Relaxed structures from a DFT study of ZnCl2 adsorbed on hydroxylated α-Al2O3(0001), with 15.3 bridging OH per nm²

They can include metastable forms and reference structures, such as a clean host or a free molecule. Learned potentials proposed many of the starting structures, and made any amorphous part.

The free adsorbate (2 Cl and 1 Zn atoms), relaxed in r2SCAN+rVV10:
3
pbc="F F F"
Zn 0 0 0
Cl -1.715 0.451 1.036
Cl 1.716 -0.451 -1.035

A slab (49 Al, 2 Cl, 21 H, 84 O and 1 Zn atoms), relaxed in r2SCAN+rVV10 with the first 35 atoms held:
157
Lattice="12.5758 0 0 -6.2879 10.891 0 0 0 28" pbc="T T F"
Al 0.001 0 5
Al 8.085 1.556 5
Al 3.594 3.112 5
Al -0.897 4.668 5
Al 7.187 6.224 5
Al 2.696 7.78 5
Al -1.796 9.335 5
O 11.002 0.59 5.137
O 1.299 1.069 5.137
O 3.871 1.453 5.137
O 6.511 2.146 5.137
O 9.383 2.625 5.137
O -0.621 3.009 5.137
O 2.019 3.702 5.137
O 4.892 4.181 5.137
O 7.464 4.565 5.137
O -2.472 5.258 5.137
O 0.401 5.737 5.137
O 2.972 6.121 5.137
O 5.612 6.814 5.137
O -4.091 7.293 5.137
O -1.519 7.677 5.137
O 1.121 8.369 5.137
O 3.994 8.848 5.137
O 6.565 9.233 5.137
O -3.37 9.925 5.137
O -0.498 10.404 5.137
O 2.074 10.789 5.137
Al 5.391 1.038 6.002
Al 0.899 2.594 6.002
Al 8.984 4.149 6.002
Al 4.492 5.705 6.002
Al 0.001 7.261 6.002
Al -4.49 8.817 6.002
Al 3.594 10.373 6.002
Al 2.696 0.519 6.281
Al 10.778 2.074 6.28
Al 6.29 3.632 6.281
Al 1.798 5.188 6.281
Al -2.695 6.742 6.282
Al 5.39 8.298 6.281
Al 0.9 9.854 6.281
O 4.275 0.066 7.284
O 6.786 0.556 7.274
O 9.595 0.931 7.276
O -0.215 1.622 7.281
O 2.298 2.118 7.282
O 5.102 2.486 7.278
O 7.87 3.18 7.273
O 10.385 3.67 7.277
O 0.616 4.044 7.286
O 3.373 4.733 7.281
O 5.892 5.229 7.276
O 8.703 5.603 7.277
O -1.11 6.288 7.285
O 1.399 6.78 7.282
O 4.208 7.156 7.278
O 6.974 7.846 7.279
O -3.09 8.341 7.28
O -0.282 8.711 7.282
O 2.477 9.398 7.281
O 4.989 9.893 7.272
O -4.773 10.273 7.282
Al 8.083 1.556 8.147
Al -1.791 9.333 8.148
Al 6.28 10.886 8.146
Al 3.595 3.115 8.15
Al -0.9 4.665 8.153
Al 7.192 6.225 8.155
Al 2.698 7.778 8.155
Al 5.393 1.038 8.608
Al 0.894 2.6 8.607
Al 8.983 4.152 8.609
Al 4.499 5.713 8.611
Al 0.002 7.255 8.618
Al -4.496 8.816 8.614
Al 3.582 10.37 8.615
O 6.702 2.042 9.437
O 4.714 4.075 9.447
O 6.559 9.464 9.449
O 8.349 0.116 9.463
O 11.184 0.478 9.457
O 1.112 0.987 9.473
O 3.86 1.669 9.477
O 9.194 2.515 9.45
O -0.622 3.226 9.476
O 2.205 3.576 9.496
O 7.471 4.799 9.455
O -2.281 5.144 9.464
O 0.226 5.619 9.482
O 2.976 6.344 9.462
O 5.802 6.709 9.464
O 8.307 7.192 9.468
O -1.52 7.892 9.47
O 1.303 8.251 9.474
O 3.806 8.743 9.468
O -3.178 9.817 9.472
O -0.691 10.296 9.475
Al 2.68 0.515 10.353
Al 10.746 2.058 10.382
Al 6.317 3.645 10.385
Al 1.823 5.185 10.384
Al -2.691 6.731 10.404
Al 5.395 8.305 10.399
Al 0.904 9.847 10.406
Al 12.554 0.028 10.719
Al 8.045 1.576 10.716
Al 3.646 3.147 10.722
Al -0.915 4.672 10.719
Al 7.168 6.253 10.733
Al 2.676 7.8 10.73
Al -1.812 9.328 10.717
H 4.958 0.556 11.508
O 5.174 2.678 11.509
O -4.75 10.486 11.521
O 4.134 0.029 11.629
O 6.883 0.461 11.563
O 9.574 1.085 11.553
O -0.485 1.53 11.629
O 7.679 3.105 11.602
O 10.51 3.557 11.585
H 8.441 3.705 11.638
O 0.633 4.146 11.621
O 3.181 4.653 11.612
O 6.034 5.126 11.585
O 8.712 5.778 11.569
O -1.307 6.189 11.63
O 1.551 6.644 11.613
O 4.216 7.332 11.573
O 6.767 7.777 11.619
O -2.946 8.237 11.611
O -0.28 8.878 11.576
O 2.258 9.315 11.628
O 5.151 9.791 11.607
H 0.109 2.286 11.686
H 3.934 5.267 11.67
H -0.564 6.816 11.661
H 7.521 8.388 11.655
H 2.994 9.947 11.675
O 2.602 2.01 11.761
H 1.798 2.512 11.958
H 1.95 6.389 12.449
H 7.038 0.344 12.503
H 9.757 1.273 12.473
H 5.383 2.665 12.454
H -1.804 3.315 12.475
H 0.723 4.546 12.49
H 6.313 4.83 12.455
H 8.866 5.987 12.49
H 4.394 7.566 12.483
H -2.641 7.997 12.489
H -0.085 9.081 12.491
H 5.505 9.551 12.467
H -4.688 10.555 12.491
Zn 3.488 0.967 13.351
Cl 5.25 1.742 14.4
Cl -4.37 10.847 14.5

A slab (49 Al, 2 Cl, 21 H, 84 O and 1 Zn atoms), relaxed in r2SCAN+rVV10 with the first 35 atoms held:
157
Lattice="12.5758 0 0 -6.2879 10.891 0 0 0 28" pbc="T T F"
Al 0.001 0 5
Al 8.085 1.556 5
Al 3.594 3.112 5
Al -0.897 4.668 5
Al 7.187 6.224 5
Al 2.696 7.78 5
Al -1.796 9.335 5
O 11.002 0.59 5.137
O 1.299 1.069 5.137
O 3.871 1.453 5.137
O 6.511 2.146 5.137
O 9.383 2.625 5.137
O -0.621 3.009 5.137
O 2.019 3.702 5.137
O 4.892 4.181 5.137
O 7.464 4.565 5.137
O -2.472 5.258 5.137
O 0.401 5.737 5.137
O 2.972 6.121 5.137
O 5.612 6.814 5.137
O -4.091 7.293 5.137
O -1.519 7.677 5.137
O 1.121 8.369 5.137
O 3.994 8.848 5.137
O 6.565 9.233 5.137
O -3.37 9.925 5.137
O -0.498 10.404 5.137
O 2.074 10.789 5.137
Al 5.391 1.038 6.002
Al 0.899 2.594 6.002
Al 8.984 4.149 6.002
Al 4.492 5.705 6.002
Al 0.001 7.261 6.002
Al -4.49 8.817 6.002
Al 3.594 10.373 6.002
Al 2.698 0.52 6.28
Al 10.779 2.076 6.279
Al 6.288 3.631 6.28
Al 1.797 5.187 6.283
Al -2.693 6.743 6.28
Al 5.39 8.297 6.281
Al 0.899 9.853 6.281
O 4.277 0.065 7.278
O 6.79 0.558 7.274
O 9.601 0.932 7.283
O -0.22 1.621 7.282
O 2.295 2.115 7.279
O 5.105 2.488 7.276
O 7.868 3.178 7.274
O 10.384 3.67 7.277
O 0.612 4.042 7.283
O 3.376 4.733 7.282
O 5.889 5.227 7.276
O 8.699 5.6 7.276
O -1.112 6.289 7.279
O 1.401 6.781 7.28
O 4.208 7.159 7.28
O 6.97 7.846 7.279
O -3.091 8.337 7.275
O -0.281 8.711 7.278
O 2.481 9.401 7.283
O 4.991 9.9 7.282
O -4.773 10.268 7.276
Al 0.006 0 8.134
Al 8.082 1.557 8.143
Al 7.186 6.222 8.15
Al 3.596 3.11 8.155
Al -0.9 4.67 8.154
Al 2.696 7.778 8.155
Al -1.792 9.332 8.151
Al 5.386 1.035 8.611
Al 0.899 2.597 8.611
Al 8.979 4.156 8.608
Al 4.488 5.703 8.612
Al 0.001 7.259 8.615
Al -4.485 8.812 8.609
Al 3.59 10.377 8.616
O 9.188 2.518 9.447
O 6.551 9.45 9.447
O 8.361 0.12 9.465
O 11.185 0.483 9.506
O 1.11 0.963 9.464
O 3.868 1.677 9.462
O 6.692 2.032 9.457
O -0.622 3.217 9.479
O 2.203 3.588 9.471
O 4.704 4.073 9.464
O 7.459 4.788 9.459
O -2.282 5.147 9.456
O 0.219 5.625 9.469
O 2.976 6.349 9.468
O 5.794 6.701 9.463
O 8.3 7.184 9.461
O -1.519 7.896 9.463
O 1.31 8.257 9.469
O 3.814 8.755 9.476
O -3.178 9.812 9.453
O -0.679 10.296 9.461
Al 2.716 0.515 10.394
Al 10.745 2.091 10.377
Al 6.286 3.627 10.388
Al 1.806 5.186 10.398
Al -2.691 6.737 10.392
Al 5.39 8.289 10.38
Al 0.898 9.85 10.396
Al 8.054 1.569 10.707
Al 3.572 3.129 10.732
Al -0.911 4.688 10.73
Al 7.165 6.239 10.721
Al 2.675 7.803 10.731
Al -1.815 9.351 10.722
Al -6.268 10.875 10.68
O -4.735 10.43 11.516
O 6.935 0.446 11.603
H 4.84 0.594 11.647
O 9.601 1.134 11.599
O 2.436 1.999 11.606
H 0.398 2.174 11.647
O 5.115 2.654 11.562
O 7.661 3.095 11.607
O -2.05 3.555 11.559
H 8.402 3.724 11.626
O 0.628 4.201 11.575
O 3.176 4.654 11.626
O 6.032 5.114 11.6
O 8.704 5.766 11.566
O -1.323 6.204 11.627
O 1.553 6.666 11.61
O 4.224 7.359 11.577
O 6.768 7.774 11.605
O -2.953 8.225 11.595
H 7.541 8.365 11.626
O -0.276 8.874 11.566
O 2.266 9.322 11.631
O -2.206 10.877 11.616
O -0.351 1.536 11.668
H 3.937 5.258 11.657
H -0.579 6.828 11.663
O 5.208 9.824 11.703
H 3.004 9.948 11.691
H 5.709 9.41 12.42
H 7.294 0.194 12.457
H 9.573 1.55 12.474
H 2.769 1.697 12.455
H 5.294 2.862 12.478
H 10.611 3.393 12.506
H 0.773 4.458 12.486
H 6.386 4.848 12.452
H 8.87 5.995 12.48
H 1.921 6.396 12.455
H 4.382 7.615 12.486
H -2.62 7.975 12.459
H -0.11 9.111 12.478
H -4.604 10.491 12.468
Zn 11.803 0.923 13.483
Cl 10.335 2.198 14.466
Cl -5.683 10.499 14.504

A slab (49 Al, 2 Cl, 21 H, 84 O and 1 Zn atoms), relaxed in r2SCAN+rVV10 with the first 35 atoms held:
157
Lattice="12.5758 0 0 -6.2879 10.891 0 0 0 28" pbc="T T F"
Al 0.001 0 5
Al 8.085 1.556 5
Al 3.594 3.112 5
Al -0.897 4.668 5
Al 7.187 6.224 5
Al 2.696 7.78 5
Al -1.796 9.335 5
O 11.002 0.59 5.137
O 1.299 1.069 5.137
O 3.871 1.453 5.137
O 6.511 2.146 5.137
O 9.383 2.625 5.137
O -0.621 3.009 5.137
O 2.019 3.702 5.137
O 4.892 4.181 5.137
O 7.464 4.565 5.137
O -2.472 5.258 5.137
O 0.401 5.737 5.137
O 2.972 6.121 5.137
O 5.612 6.814 5.137
O -4.091 7.293 5.137
O -1.519 7.677 5.137
O 1.121 8.369 5.137
O 3.994 8.848 5.137
O 6.565 9.233 5.137
O -3.37 9.925 5.137
O -0.498 10.404 5.137
O 2.074 10.789 5.137
Al 5.391 1.038 6.002
Al 0.899 2.594 6.002
Al 8.984 4.149 6.002
Al 4.492 5.705 6.002
Al 0.001 7.261 6.002
Al -4.49 8.817 6.002
Al 3.594 10.373 6.002
Al 2.695 0.52 6.279
Al 10.779 2.076 6.281
Al 6.29 3.631 6.283
Al 1.797 5.187 6.281
Al -2.694 6.74 6.281
Al 5.39 8.298 6.282
Al 0.9 9.854 6.28
O 4.277 0.064 7.28
O 6.788 0.558 7.282
O 9.597 0.932 7.279
O -0.216 1.621 7.278
O 2.298 2.113 7.277
O 5.106 2.489 7.279
O 7.868 3.176 7.281
O 10.381 3.67 7.277
O 0.612 4.045 7.275
O 3.38 4.737 7.277
O 5.891 5.229 7.283
O 8.698 5.598 7.276
O -1.114 6.29 7.278
O 1.4 6.783 7.278
O 4.211 7.157 7.283
O 6.968 7.845 7.283
O -3.095 8.339 7.278
O -0.282 8.715 7.277
O 2.481 9.4 7.282
O 4.992 9.892 7.279
O -4.777 10.265 7.282
Al 3.594 3.117 8.146
Al -1.795 9.333 8.14
Al 6.284 10.889 8.146
Al 8.088 1.556 8.156
Al -0.9 4.667 8.153
Al 7.191 6.221 8.153
Al 2.698 7.777 8.153
Al 5.396 1.04 8.61
Al 0.892 2.602 8.607
Al 8.979 4.148 8.615
Al 4.493 5.707 8.62
Al 0.002 7.259 8.611
Al -4.498 8.81 8.61
Al 3.589 10.373 8.614
O 2.208 3.599 9.442
O -1.522 7.902 9.448
O 8.36 0.121 9.467
O 11.185 0.478 9.464
O 1.105 0.955 9.454
O 3.873 1.666 9.458
O 6.694 2.033 9.47
O 9.197 2.518 9.467
O -0.624 3.231 9.461
O 4.707 4.071 9.468
O 7.458 4.783 9.469
O -2.29 5.145 9.464
O 0.215 5.63 9.462
O 2.973 6.346 9.467
O 5.796 6.707 9.49
O 8.295 7.175 9.453
O 1.306 8.261 9.464
O 3.809 8.745 9.475
O 6.562 9.451 9.481
O -3.185 9.828 9.468
O -0.689 10.304 9.482
Al 2.689 0.539 10.336
Al 10.781 2.075 10.393
Al 6.283 3.62 10.408
Al 1.796 5.182 10.389
Al -2.696 6.739 10.393
Al 5.375 8.295 10.415
Al 0.91 9.857 10.4
Al 12.551 0.027 10.716
Al 8.063 1.576 10.729
Al 3.566 3.128 10.718
Al -0.92 4.69 10.726
Al 7.177 6.224 10.721
Al 2.662 7.795 10.723
Al -1.781 9.329 10.7
O 2.409 1.983 11.512
O -2.954 8.248 11.528
H -4.659 9.448 11.482
O 6.928 0.446 11.609
O 9.605 1.099 11.573
O -0.412 1.536 11.617
H 0.332 2.163 11.638
O 5.096 2.639 11.569
O 7.661 3.094 11.63
O -2.045 3.553 11.605
O 0.621 4.207 11.561
O 3.158 4.64 11.623
O 6.041 5.105 11.62
O 8.709 5.777 11.581
O -1.332 6.209 11.614
O 1.538 6.665 11.603
O 4.194 7.339 11.601
O 6.804 7.781 11.575
O -0.26 8.873 11.559
O 2.275 9.322 11.628
O 5.146 9.793 11.611
H 3.02 9.946 11.646
O -4.745 10.417 11.62
H 8.412 3.71 11.658
H 3.915 5.246 11.678
H -0.589 6.83 11.667
O -2.236 10.825 11.699
H 4.772 0.592 11.784
H 1.897 6.387 12.449
H 7.284 0.181 12.461
H 9.761 1.36 12.481
H 2.525 1.935 12.477
H 5.199 2.834 12.502
H -1.682 3.297 12.456
H 0.803 4.412 12.478
H 6.406 4.799 12.454
H 8.913 5.997 12.491
H 4.267 7.64 12.507
H 6.86 7.844 12.532
H -2.898 8.052 12.471
H -0.09 9.032 12.486
H 5.41 9.668 12.524
Zn -3.565 10.552 13.297
Cl -3.985 8.643 14.35
Cl 2.949 1.488 14.486
